Relaxed structures from a DFT study of these cases:
- H2 adsorbed on amorphous TiO2 with 4.1 OH per nm², carrying the product of O-H* + MoOF4 → O-MoOF3* + HF
- the reaction MoOF3* + H2 → MoHOF2* + HF on amorphous TiO2 with 4.1 OH per nm², carrying the product of O-H* + MoOF4 → O-MoOF3* + HF
- the reaction MoOF3* + H2 → MoHF3(OH)* on amorphous TiO2 with 4.1 OH per nm², carrying the product of O-H* + MoOF4 → O-MoOF3* + HF

They can include metastable forms and reference structures, such as a clean host or a free molecule. Learned potentials proposed many of the starting structures, and made any amorphous part.

A slab (F3H7MoO76Ti36), relaxed in r2SCAN+rVV10 with the first 47 atoms held:
123
Lattice="13 0 0 -6.5 11.2583 0 0 0 27.5" pbc="T T F"
O 7.145 3.862 6
O -3.152 5.491 6.403
O 4.19 3.112 6.476
O 3.922 0.177 6.751
Ti 8.773 4.061 6.781
O -2.293 8.465 6.923
O 9.6 2.466 7.042
Ti 5.65 3.967 7.07
Ti -2.344 6.75 7.476
Ti 3.905 1.723 7.724
O 5.365 5.664 7.66
Ti -2.189 10.043 7.885
O -0.652 6.258 7.987
Ti 9.406 1.253 8.396
O 8.118 4.448 8.43
O 4.618 8.38 8.356
O 4.009 11.092 8.418
O 5.609 2.754 8.466
O 7.615 0.843 8.588
O 2.293 1.978 8.579
O -0.467 9.516 8.633
O -3.709 9.711 8.83
Ti 5.281 6.845 9.042
O 4.681 0.531 9.054
O -3.212 6.684 9.059
O 7.301 7.459 9.077
O 1.489 4.777 9.332
O 6.505 10.214 9.358
Ti 4.756 9.804 9.48
Ti 6.247 1.338 9.596
Ti 8.244 5.801 9.605
Ti 0.102 5.889 9.558
Ti -5.104 9.102 9.731
O 9.808 2.031 9.946
O 3.756 6.204 9.909
Ti 1.299 1.832 10.098
Ti 0.307 9.35 10.187
O 2.165 9.78 10.227
O -0.526 1.768 10.281
O 6.402 5.481 10.282
O 0.693 7.411 10.531
Ti 2.87 4.807 10.566
O -1.097 5.112 10.661
O 4.293 3.589 10.766
O 5.373 8.192 10.752
O -0.17 11.157 10.923
O 1.778 0.325 10.963
O 6.777 2.559 11.08
O 8.892 5.024 11.149
Ti 10.99 1.427 11.201
O -1.403 8.99 11.222
O 1.808 3.083 11.343
O 4.377 10.727 11.278
Ti 5.81 4.255 11.442
O -4.392 8.795 11.436
Ti -2.46 4.945 11.828
Ti 2.659 10.139 11.956
O 10.696 3.055 12.147
O 1.958 5.535 12.096
O 8.759 0.724 12.164
Ti 1.515 7.304 12.293
Ti -2.815 8.578 12.314
O 4.69 5.584 12.357
Ti 5.077 7.504 12.366
O 3.115 8.142 12.358
O 0.915 9.348 12.402
O -2.47 6.761 12.5
Ti -0.747 10.431 12.604
Ti 2.145 0.061 12.729
Ti 7.451 1.849 12.699
O -2.677 10.622 12.741
O 6.796 7.005 12.974
O 11.907 1.188 13.095
Ti 1.871 3.366 13.215
O 6.334 3.88 13.314
O 6.271 0.719 13.485
O 5.435 9 13.456
O 2.137 1.62 13.59
O -5.592 10.341 13.631
O -2.222 4.762 13.779
O -1.201 9.008 13.832
Ti -1.447 3.011 13.878
O 0.266 3.696 13.947
O 0.531 6.884 13.908
Ti 5.374 10.81 13.945
H 0.317 5.944 14.04
O -3.794 8.182 14.044
Ti 7.316 8.38 14.006
O 8.374 2.601 14.147
O 3.467 10.544 14.083
O 3.256 4.006 14.203
Ti 4.776 4.943 14.183
Ti -2.962 6.443 14.404
O 4.38 6.685 14.63
O 8.495 5.635 14.979
H 7.083 0.416 15.071
Ti 7.484 4.165 15.062
Ti -0.389 8.21 15.209
O 1.263 9.083 15.217
O 10.797 2.454 15.379
O -1.678 6.885 15.538
O 7.83 0.41 15.696
O 5.867 4.671 15.675
O 6.72 8.128 15.687
Ti 2.671 10.084 15.717
O 5.804 11.134 15.679
Ti 9.075 1.909 15.829
Ti 5.014 7.544 16.125
H 6.357 10.49 16.144
H 1.865 5.224 16.263
O 3.941 8.955 16.371
O 8.196 3.262 16.548
O -1.243 9.606 16.494
H 1.883 5.845 16.672
O 9.894 0.411 16.805
H 10.868 0.393 16.776
F 0.272 7.816 17.199
H 5.341 5.657 17.597
O 4.983 6.554 17.62
Mo -0.173 9.667 17.882
F 1.732 9.743 17.855
F 6.322 0.213 18.243
O -0.941 9.08 19.237

A slab (F3H7MoO76Ti36), relaxed in r2SCAN+rVV10 with the first 47 atoms held:
123
Lattice="13 0 0 -6.5 11.2583 0 0 0 27.5" pbc="T T F"
O 7.145 3.862 6
O -3.152 5.491 6.403
O 4.19 3.112 6.476
O 3.922 0.177 6.751
Ti 8.773 4.061 6.781
O -2.293 8.465 6.923
O 9.6 2.466 7.042
Ti 5.65 3.967 7.07
Ti -2.344 6.75 7.476
Ti 3.905 1.723 7.724
O 5.365 5.664 7.66
Ti -2.189 10.043 7.885
O -0.652 6.258 7.987
Ti 9.406 1.253 8.396
O 8.118 4.448 8.43
O 4.618 8.38 8.356
O 4.009 11.092 8.418
O 5.609 2.754 8.466
O 7.615 0.843 8.588
O 2.293 1.978 8.579
O -0.467 9.516 8.633
O -3.709 9.711 8.83
Ti 5.281 6.845 9.042
O 4.681 0.531 9.054
O -3.212 6.684 9.059
O 7.301 7.459 9.077
O 1.489 4.777 9.332
O 6.505 10.214 9.358
Ti 4.756 9.804 9.48
Ti 6.247 1.338 9.596
Ti 8.244 5.801 9.605
Ti 0.102 5.889 9.558
Ti -5.104 9.102 9.731
O 9.808 2.031 9.946
O 3.756 6.204 9.909
Ti 1.299 1.832 10.098
Ti 0.307 9.35 10.187
O 2.165 9.78 10.227
O -0.526 1.768 10.281
O 6.402 5.481 10.282
O 0.693 7.411 10.531
Ti 2.87 4.807 10.566
O -1.097 5.112 10.661
O 4.293 3.589 10.766
O 5.373 8.192 10.752
O -0.17 11.157 10.923
O 1.778 0.325 10.963
O 6.777 2.559 11.08
O 8.892 5.025 11.15
Ti 10.99 1.427 11.201
O -1.403 8.99 11.222
O 1.808 3.082 11.344
O 4.376 10.726 11.278
Ti 5.81 4.255 11.441
O -4.392 8.793 11.435
Ti -2.461 4.944 11.827
Ti 2.658 10.141 11.956
O 10.694 3.055 12.147
O 1.957 5.534 12.094
O 8.756 0.725 12.163
Ti 1.515 7.304 12.293
Ti -2.815 8.578 12.313
O 4.691 5.584 12.357
Ti 5.077 7.504 12.366
O 3.114 8.141 12.357
O 0.914 9.347 12.4
O -2.469 6.761 12.5
Ti -0.748 10.431 12.603
Ti 2.146 0.063 12.729
Ti 7.448 1.849 12.7
O -2.678 10.621 12.742
O 6.796 7.005 12.972
O 11.907 1.187 13.093
Ti 1.87 3.367 13.217
O 6.334 3.878 13.314
O 6.269 0.718 13.486
O 5.435 8.999 13.457
O 2.139 1.621 13.591
O -5.591 10.342 13.629
O -2.223 4.762 13.779
O -1.2 9.008 13.834
Ti -1.449 3.01 13.877
O 0.263 3.695 13.944
O 0.536 6.874 13.912
Ti 5.373 10.81 13.944
H 0.301 5.936 14.025
O -3.793 8.182 14.043
Ti 7.317 8.38 14.003
O 8.373 2.598 14.149
O 3.467 10.548 14.081
O 3.253 4.011 14.205
Ti 4.777 4.942 14.181
Ti -2.962 6.442 14.404
O 4.379 6.684 14.629
O 8.496 5.633 14.98
H 7.081 0.411 15.076
Ti 7.484 4.163 15.064
Ti -0.382 8.205 15.204
O 1.269 9.079 15.199
O 10.795 2.451 15.378
O -1.678 6.885 15.536
O 7.828 0.406 15.701
O 5.867 4.674 15.676
O 6.726 8.125 15.685
Ti 2.67 10.08 15.716
O 5.807 11.138 15.677
Ti 9.074 1.906 15.83
Ti 5.019 7.543 16.122
H 6.358 10.492 16.142
O 3.953 8.958 16.36
O 8.196 3.26 16.549
O -1.222 9.588 16.512
O 9.895 0.408 16.804
H 10.869 0.392 16.774
F 0.3 7.783 17.177
H 5.34 5.666 17.595
O 4.972 6.559 17.621
F 1.755 9.71 17.827
Mo -0.152 9.616 17.899
F 6.343 0.152 18.308
O -0.924 8.991 19.235
H 1.856 9.897 20.661
H 1.381 10.458 20.765

A slab (F3H5MoO76Ti36), relaxed in r2SCAN+rVV10 with the first 47 atoms held:
121
Lattice="13 0 0 -6.5 11.2583 0 0 0 27.5" pbc="T T F"
O 7.145 3.862 6
O -3.152 5.491 6.403
O 4.19 3.112 6.476
O 3.922 0.177 6.751
Ti 8.773 4.061 6.781
O -2.293 8.465 6.923
O 9.6 2.466 7.042
Ti 5.65 3.967 7.07
Ti -2.344 6.75 7.476
Ti 3.905 1.723 7.724
O 5.365 5.664 7.66
Ti -2.189 10.043 7.885
O -0.652 6.258 7.987
Ti 9.406 1.253 8.396
O 8.118 4.448 8.43
O 4.618 8.38 8.356
O 4.009 11.092 8.418
O 5.609 2.754 8.466
O 7.615 0.843 8.588
O 2.293 1.978 8.579
O -0.467 9.516 8.633
O -3.709 9.711 8.83
Ti 5.281 6.845 9.042
O 4.681 0.531 9.054
O -3.212 6.684 9.059
O 7.301 7.459 9.077
O 1.489 4.777 9.332
O 6.505 10.214 9.358
Ti 4.756 9.804 9.48
Ti 6.247 1.338 9.596
Ti 8.244 5.801 9.605
Ti 0.102 5.889 9.558
Ti -5.104 9.102 9.731
O 9.808 2.031 9.946
O 3.756 6.204 9.909
Ti 1.299 1.832 10.098
Ti 0.307 9.35 10.187
O 2.165 9.78 10.227
O -0.526 1.768 10.281
O 6.402 5.481 10.282
O 0.693 7.411 10.531
Ti 2.87 4.807 10.566
O -1.097 5.112 10.661
O 4.293 3.589 10.766
O 5.373 8.192 10.752
O -0.17 11.157 10.923
O 1.778 0.325 10.963
O 6.777 2.559 11.078
O 8.892 5.024 11.15
Ti 10.99 1.428 11.201
O -1.402 8.99 11.222
O 1.809 3.083 11.343
O 4.376 10.727 11.279
Ti 5.81 4.254 11.44
O -4.391 8.794 11.435
Ti -2.461 4.945 11.827
Ti 2.657 10.144 11.957
O 10.695 3.055 12.146
O 1.958 5.534 12.095
O 8.756 0.727 12.163
Ti 1.516 7.304 12.294
Ti -2.814 8.578 12.314
O 4.693 5.583 12.358
Ti 5.077 7.503 12.365
O 3.114 8.14 12.359
O 0.915 9.348 12.402
O -2.468 6.761 12.501
Ti -0.746 10.432 12.603
Ti 2.146 0.063 12.728
Ti 7.447 1.853 12.702
O -2.677 10.623 12.741
O 6.797 7.006 12.972
O 11.905 1.188 13.094
Ti 1.869 3.367 13.216
O 6.338 3.873 13.311
O 6.27 0.721 13.486
O 5.433 8.998 13.457
O 2.137 1.622 13.59
O -5.593 10.341 13.626
O -2.227 4.76 13.779
O -1.201 9.006 13.831
Ti -1.449 3.01 13.877
O 0.262 3.697 13.942
O 0.541 6.879 13.916
Ti 5.373 10.808 13.942
H 0.309 5.941 14.031
O -3.794 8.182 14.044
Ti 7.317 8.381 14.003
O 3.464 10.544 14.08
O 8.377 2.599 14.15
O 3.253 4.011 14.205
Ti 4.778 4.938 14.183
Ti -2.965 6.442 14.403
O 4.382 6.68 14.634
O 8.492 5.636 14.98
H 7.084 0.417 15.076
Ti 7.487 4.162 15.064
Ti -0.389 8.208 15.206
O 1.259 9.089 15.213
O 10.8 2.451 15.38
O -1.678 6.881 15.535
O 7.831 0.412 15.701
O 5.867 4.66 15.675
O 6.723 8.131 15.686
Ti 2.67 10.084 15.716
O 5.805 11.129 15.676
Ti 9.078 1.908 15.832
Ti 5.018 7.545 16.124
H 6.349 10.476 16.139
O 3.943 8.954 16.366
O -1.241 9.582 16.508
O 8.202 3.263 16.55
O 9.896 0.407 16.806
H 10.87 0.388 16.777
F 0.292 7.794 17.187
H 5.353 5.66 17.596
O 4.985 6.553 17.617
Mo -0.162 9.633 17.89
F 1.743 9.725 17.852
F 6.325 0.176 18.266
O -0.92 9.032 19.245

A slab (F2H6MoO76Ti36), relaxed in r2SCAN+rVV10 with the first 47 atoms held:
121
Lattice="13 0 0 -6.5 11.2583 0 0 0 27.5" pbc="T T F"
O 7.145 3.862 6
O -3.152 5.491 6.403
O 4.19 3.112 6.476
O 3.922 0.177 6.751
Ti 8.773 4.061 6.781
O -2.293 8.465 6.923
O 9.6 2.466 7.042
Ti 5.65 3.967 7.07
Ti -2.344 6.75 7.476
Ti 3.905 1.723 7.724
O 5.365 5.664 7.66
Ti -2.189 10.043 7.885
O -0.652 6.258 7.987
Ti 9.406 1.253 8.396
O 8.118 4.448 8.43
O 4.618 8.38 8.356
O 4.009 11.092 8.418
O 5.609 2.754 8.466
O 7.615 0.843 8.588
O 2.293 1.978 8.579
O -0.467 9.516 8.633
O -3.709 9.711 8.83
Ti 5.281 6.845 9.042
O 4.681 0.531 9.054
O -3.212 6.684 9.059
O 7.301 7.459 9.077
O 1.489 4.777 9.332
O 6.505 10.214 9.358
Ti 4.756 9.804 9.48
Ti 6.247 1.338 9.596
Ti 8.244 5.801 9.605
Ti 0.102 5.889 9.558
Ti -5.104 9.102 9.731
O 9.808 2.031 9.946
O 3.756 6.204 9.909
Ti 1.299 1.832 10.098
Ti 0.307 9.35 10.187
O 2.165 9.78 10.227
O -0.526 1.768 10.281
O 6.402 5.481 10.282
O 0.693 7.411 10.531
Ti 2.87 4.807 10.566
O -1.097 5.112 10.661
O 4.293 3.589 10.766
O 5.373 8.192 10.752
O -0.17 11.157 10.923
O 1.778 0.325 10.963
O 6.78 2.574 11.073
Ti 10.989 1.43 11.197
O 8.898 5.039 11.155
O 1.807 3.082 11.342
O -1.369 8.98 11.311
O 4.389 10.73 11.271
Ti 5.805 4.26 11.446
O -4.409 8.746 11.426
Ti -2.456 4.95 11.833
Ti 2.667 10.146 11.955
O 10.699 3.058 12.146
O 1.958 5.525 12.099
O 8.766 0.728 12.156
Ti 1.522 7.304 12.286
O 3.13 8.134 12.349
Ti -2.863 8.571 12.315
O 4.682 5.594 12.359
Ti 5.077 7.506 12.363
O 0.94 9.344 12.426
O -2.448 6.768 12.515
Ti 2.167 0.086 12.732
Ti 7.448 1.851 12.684
Ti -0.735 10.394 12.655
O -2.69 10.567 12.771
O 6.798 6.989 12.995
O 11.932 1.202 13.082
Ti 1.871 3.392 13.215
O 6.322 3.896 13.317
O 5.469 8.999 13.444
O 6.253 0.746 13.46
O 2.173 1.644 13.589
O -5.573 10.352 13.615
O -2.236 4.752 13.785
Ti -1.455 3.016 13.881
O 0.261 3.694 13.946
O 0.506 6.886 13.868
Ti 5.435 10.821 13.905
H 0.337 5.942 14.031
O -3.78 8.204 14.036
Ti 7.313 8.369 14.012
O 3.505 10.52 13.991
O 8.371 2.617 14.132
O -1.058 9.182 14.083
O 3.24 4.044 14.216
Ti 4.768 4.968 14.192
Ti -2.964 6.441 14.407
O 4.377 6.715 14.645
H 7.096 0.377 15.009
O 8.481 5.637 14.993
Ti 7.471 4.171 15.056
Ti -0.276 8.155 15.322
O 1.423 8.963 15.314
O 10.786 2.426 15.375
O -1.705 6.89 15.519
O 7.871 0.372 15.599
Ti 2.741 10.097 15.614
O 5.854 4.677 15.68
O 6.718 8.142 15.696
O 5.788 11.123 15.652
Ti 9.058 1.904 15.81
Ti 5.005 7.572 16.145
H 6.268 10.433 16.134
O 3.976 9.009 16.434
O 8.169 3.239 16.54
O 9.827 0.385 16.834
F 0.652 6.842 16.77
H 10.795 0.383 16.906
O -0.681 8.888 17.077
H 5.323 5.663 17.573
O 4.969 6.562 17.627
Mo 0.16 7.938 18.366
H 1.824 7.576 18.51
O -0.758 6.772 19.121
F 0.506 9.217 19.635

A slab (F2H6MoO76Ti36), relaxed in r2SCAN+rVV10 with the first 47 atoms held:
121
Lattice="13 0 0 -6.5 11.2583 0 0 0 27.5" pbc="T T F"
O 7.145 3.862 6
O -3.152 5.491 6.403
O 4.19 3.112 6.476
O 3.922 0.177 6.751
Ti 8.773 4.061 6.781
O -2.293 8.465 6.923
O 9.6 2.466 7.042
Ti 5.65 3.967 7.07
Ti -2.344 6.75 7.476
Ti 3.905 1.723 7.724
O 5.365 5.664 7.66
Ti -2.189 10.043 7.885
O -0.652 6.258 7.987
Ti 9.406 1.253 8.396
O 8.118 4.448 8.43
O 4.618 8.38 8.356
O 4.009 11.092 8.418
O 5.609 2.754 8.466
O 7.615 0.843 8.588
O 2.293 1.978 8.579
O -0.467 9.516 8.633
O -3.709 9.711 8.83
Ti 5.281 6.845 9.042
O 4.681 0.531 9.054
O -3.212 6.684 9.059
O 7.301 7.459 9.077
O 1.489 4.777 9.332
O 6.505 10.214 9.358
Ti 4.756 9.804 9.48
Ti 6.247 1.338 9.596
Ti 8.244 5.801 9.605
Ti 0.102 5.889 9.558
Ti -5.104 9.102 9.731
O 9.808 2.031 9.946
O 3.756 6.204 9.909
Ti 1.299 1.832 10.098
Ti 0.307 9.35 10.187
O 2.165 9.78 10.227
O -0.526 1.768 10.281
O 6.402 5.481 10.282
O 0.693 7.411 10.531
Ti 2.87 4.807 10.566
O -1.097 5.112 10.661
O 4.293 3.589 10.766
O 5.373 8.192 10.752
O -0.17 11.157 10.923
O 1.778 0.325 10.963
O 6.782 2.576 11.072
Ti 10.989 1.425 11.197
O 8.893 5.031 11.151
O 1.807 3.083 11.341
O -1.349 8.973 11.33
O 4.39 10.724 11.273
Ti 5.805 4.261 11.448
O -4.428 8.744 11.426
Ti -2.458 4.941 11.825
Ti 2.67 10.141 11.959
O 10.697 3.055 12.144
O 1.962 5.524 12.101
O 8.777 0.721 12.16
Ti 1.531 7.306 12.28
O 3.138 8.132 12.35
Ti -2.873 8.565 12.287
O 4.686 5.599 12.363
Ti 5.088 7.508 12.366
O 0.953 9.34 12.442
O -2.46 6.765 12.493
Ti 2.18 0.09 12.732
Ti 7.454 1.846 12.678
Ti -0.727 10.395 12.673
O -2.681 10.542 12.777
O 6.815 7.001 12.969
O 11.917 1.195 13.082
Ti 1.883 3.394 13.215
O 6.318 3.899 13.32
O 5.48 9.005 13.447
O 6.254 0.755 13.457
O 2.205 1.647 13.585
O -5.566 10.367 13.605
O -2.215 4.763 13.772
Ti -1.445 3.018 13.873
O 0.275 3.684 13.945
O 0.517 6.903 13.868
Ti 5.416 10.823 13.923
O -3.754 8.215 14.012
Ti 7.336 8.388 13.977
O 3.497 10.504 14.044
O 8.372 2.613 14.123
H 0.408 5.955 14.058
O 3.237 4.063 14.224
Ti 4.771 4.976 14.197
O -0.973 9.259 14.165
Ti -2.976 6.437 14.381
O 4.41 6.726 14.655
H 7.107 0.345 15.05
Ti 7.467 4.163 15.05
O 8.479 5.631 14.963
Ti -0.296 8.113 15.35
O 10.786 2.459 15.367
O -1.74 6.917 15.512
O 7.895 0.352 15.619
O 1.497 8.862 15.565
O 5.843 11.196 15.642
O 5.859 4.677 15.684
O 6.799 8.127 15.668
Ti 2.783 10.087 15.712
Ti 9.064 1.904 15.799
Ti 5.092 7.58 16.139
H 6.312 10.522 16.154
O 4.149 9.076 16.407
O 8.167 3.234 16.531
F 0.596 6.676 16.737
O 9.903 0.434 16.815
H 10.875 0.457 16.825
O -0.548 8.789 17.127
H 5.389 5.693 17.615
O 5.081 6.608 17.647
H 2.42 7.418 17.634
Mo 0.947 8.191 17.996
F 1.949 9.735 18.242
O 0.572 7.544 19.482

A slab (F3H7MoO76Ti36), relaxed in r2SCAN+rVV10 with the first 47 atoms held:
123
Lattice="13 0 0 -6.5 11.2583 0 0 0 27.5" pbc="T T F"
O 7.145 3.862 6
O -3.152 5.491 6.403
O 4.19 3.112 6.476
O 3.922 0.177 6.751
Ti 8.773 4.061 6.781
O -2.293 8.465 6.923
O 9.6 2.466 7.042
Ti 5.65 3.967 7.07
Ti -2.344 6.75 7.476
Ti 3.905 1.723 7.724
O 5.365 5.664 7.66
Ti -2.189 10.043 7.885
O -0.652 6.258 7.987
Ti 9.406 1.253 8.396
O 8.118 4.448 8.43
O 4.618 8.38 8.356
O 4.009 11.092 8.418
O 5.609 2.754 8.466
O 7.615 0.843 8.588
O 2.293 1.978 8.579
O -0.467 9.516 8.633
O -3.709 9.711 8.83
Ti 5.281 6.845 9.042
O 4.681 0.531 9.054
O -3.212 6.684 9.059
O 7.301 7.459 9.077
O 1.489 4.777 9.332
O 6.505 10.214 9.358
Ti 4.756 9.804 9.48
Ti 6.247 1.338 9.596
Ti 8.244 5.801 9.605
Ti 0.102 5.889 9.558
Ti -5.104 9.102 9.731
O 9.808 2.031 9.946
O 3.756 6.204 9.909
Ti 1.299 1.832 10.098
Ti 0.307 9.35 10.187
O 2.165 9.78 10.227
O -0.526 1.768 10.281
O 6.402 5.481 10.282
O 0.693 7.411 10.531
Ti 2.87 4.807 10.566
O -1.097 5.112 10.661
O 4.293 3.589 10.766
O 5.373 8.192 10.752
O -0.17 11.157 10.923
O 1.778 0.325 10.963
O 6.781 2.565 11.064
Ti 10.99 1.426 11.204
O 8.899 5.038 11.154
O 1.808 3.082 11.346
O -1.394 8.986 11.252
O 4.375 10.724 11.281
Ti 5.811 4.255 11.44
O -4.393 8.769 11.432
Ti -2.455 4.95 11.835
Ti 2.654 10.141 11.964
O 10.689 3.059 12.149
O 1.971 5.533 12.093
O 8.759 0.724 12.16
Ti 1.521 7.301 12.28
Ti -2.835 8.577 12.318
O 4.706 5.588 12.367
Ti 5.084 7.509 12.37
O 3.12 8.144 12.361
O 0.913 9.354 12.404
O -2.454 6.766 12.519
Ti -0.756 10.442 12.593
Ti 2.14 0.071 12.737
Ti 7.45 1.859 12.687
O -2.686 10.605 12.742
O 6.81 7.019 12.97
O 11.891 1.183 13.092
Ti 1.875 3.372 13.22
O 6.354 3.869 13.301
O 6.265 0.734 13.465
O 5.438 8.997 13.474
O 2.145 1.629 13.597
O -5.583 10.342 13.631
O -2.201 4.766 13.787
O 0.443 6.829 13.811
Ti -1.451 2.995 13.876
O 0.261 3.688 13.94
H 0.198 5.892 13.905
O -1.162 9.087 13.922
Ti 7.327 8.389 14.008
Ti 5.322 10.803 13.964
O -3.773 8.186 14.051
O 3.454 10.546 14.123
O 8.369 2.563 14.156
O 3.258 4.023 14.205
Ti 4.794 4.934 14.188
Ti -2.934 6.444 14.423
O 4.403 6.673 14.657
H 7.075 0.422 14.988
O 8.525 5.626 14.977
Ti 7.513 4.149 15.061
Ti -0.322 8.183 15.167
O 1.418 8.822 15.161
O 10.774 2.439 15.372
O -1.637 6.892 15.556
O 7.755 0.344 15.686
O 5.896 4.656 15.67
O 6.757 8.105 15.69
O 5.807 11.153 15.68
Ti 9.071 1.863 15.837
Ti 2.65 9.976 15.791
Ti 5.062 7.519 16.145
H 6.442 10.589 16.14
O 3.986 8.933 16.413
O 8.226 3.25 16.537
H 10.871 0.366 16.73
F -0.706 9.285 16.691
O 9.896 0.382 16.784
O 5.245 0.604 16.844
H 1.089 6.954 16.907
H 0.469 6.538 16.962
H 5.377 5.621 17.626
O 5.021 6.518 17.629
F 1.581 9.871 17.555
Mo -0.087 11.03 17.731
F 7.513 1.127 18.357
O -0.853 10.52 19.127

A slab (F3H7MoO76Ti36), relaxed in r2SCAN+rVV10 with the first 47 atoms held:
123
Lattice="13 0 0 -6.5 11.2583 0 0 0 27.5" pbc="T T F"
O 7.145 3.862 6
O -3.152 5.491 6.403
O 4.19 3.112 6.476
O 3.922 0.177 6.751
Ti 8.773 4.061 6.781
O -2.293 8.465 6.923
O 9.6 2.466 7.042
Ti 5.65 3.967 7.07
Ti -2.344 6.75 7.476
Ti 3.905 1.723 7.724
O 5.365 5.664 7.66
Ti -2.189 10.043 7.885
O -0.652 6.258 7.987
Ti 9.406 1.253 8.396
O 8.118 4.448 8.43
O 4.618 8.38 8.356
O 4.009 11.092 8.418
O 5.609 2.754 8.466
O 7.615 0.843 8.588
O 2.293 1.978 8.579
O -0.467 9.516 8.633
O -3.709 9.711 8.83
Ti 5.281 6.845 9.042
O 4.681 0.531 9.054
O -3.212 6.684 9.059
O 7.301 7.459 9.077
O 1.489 4.777 9.332
O 6.505 10.214 9.358
Ti 4.756 9.804 9.48
Ti 6.247 1.338 9.596
Ti 8.244 5.801 9.605
Ti 0.102 5.889 9.558
Ti -5.104 9.102 9.731
O 9.808 2.031 9.946
O 3.756 6.204 9.909
Ti 1.299 1.832 10.098
Ti 0.307 9.35 10.187
O 2.165 9.78 10.227
O -0.526 1.768 10.281
O 6.402 5.481 10.282
O 0.693 7.411 10.531
Ti 2.87 4.807 10.566
O -1.097 5.112 10.661
O 4.293 3.589 10.766
O 5.373 8.192 10.752
O -0.17 11.157 10.923
O 1.778 0.325 10.963
O 6.782 2.565 11.062
Ti 10.99 1.424 11.204
O 8.901 5.039 11.154
O -1.394 8.984 11.25
O 1.808 3.082 11.346
O 4.374 10.723 11.281
Ti 5.811 4.256 11.44
O -4.39 8.767 11.431
Ti -2.453 4.949 11.838
Ti 2.654 10.138 11.966
O 1.972 5.533 12.094
O 8.759 0.723 12.162
O 10.69 3.058 12.151
Ti 1.521 7.3 12.278
Ti -2.832 8.576 12.318
O 4.708 5.588 12.37
Ti 5.086 7.508 12.37
O 3.121 8.144 12.362
O 0.912 9.357 12.41
O -2.45 6.764 12.525
Ti -0.761 10.453 12.587
Ti 2.136 0.07 12.737
Ti 7.452 1.861 12.686
O -2.688 10.609 12.734
O 6.813 7.02 12.966
O 11.885 1.177 13.096
Ti 1.877 3.369 13.221
O 6.361 3.872 13.299
O 6.262 0.741 13.462
O 5.436 8.992 13.479
O 2.142 1.626 13.599
O -5.585 10.337 13.628
O -2.195 4.765 13.79
O 0.432 6.835 13.8
Ti -1.451 2.989 13.878
O 0.262 3.681 13.939
H 0.182 5.899 13.895
O -1.175 9.098 13.911
Ti 7.333 8.387 14.006
Ti 5.313 10.796 13.97
O -3.767 8.18 14.056
O 3.445 10.532 14.129
O 8.372 2.56 14.155
O 3.267 4.015 14.201
Ti 4.8 4.93 14.191
Ti -2.922 6.441 14.43
O 4.41 6.666 14.668
H 7.075 0.416 14.978
O 8.539 5.624 14.983
Ti 7.522 4.146 15.062
Ti -0.335 8.196 15.152
O 1.42 8.776 15.202
O 10.772 2.429 15.372
O -1.61 6.889 15.562
O 7.751 0.332 15.679
O 5.905 4.646 15.671
O 6.764 8.095 15.687
O 5.8 11.149 15.681
Ti 9.07 1.852 15.836
Ti 2.646 9.957 15.805
Ti 5.07 7.517 16.154
H 6.39 10.568 16.181
O 3.996 8.937 16.422
O 8.23 3.243 16.536
H 10.868 0.359 16.718
F -0.712 9.288 16.687
O 9.893 0.373 16.786
O 5.239 0.609 16.819
H 5.391 5.61 17.619
O 5.046 6.512 17.633
F 1.574 9.883 17.564
Mo -0.1 11.038 17.718
H 6.88 9.417 18.236
F 7.501 1.137 18.341
H 6.3 9.824 18.462
O -0.875 10.541 19.114
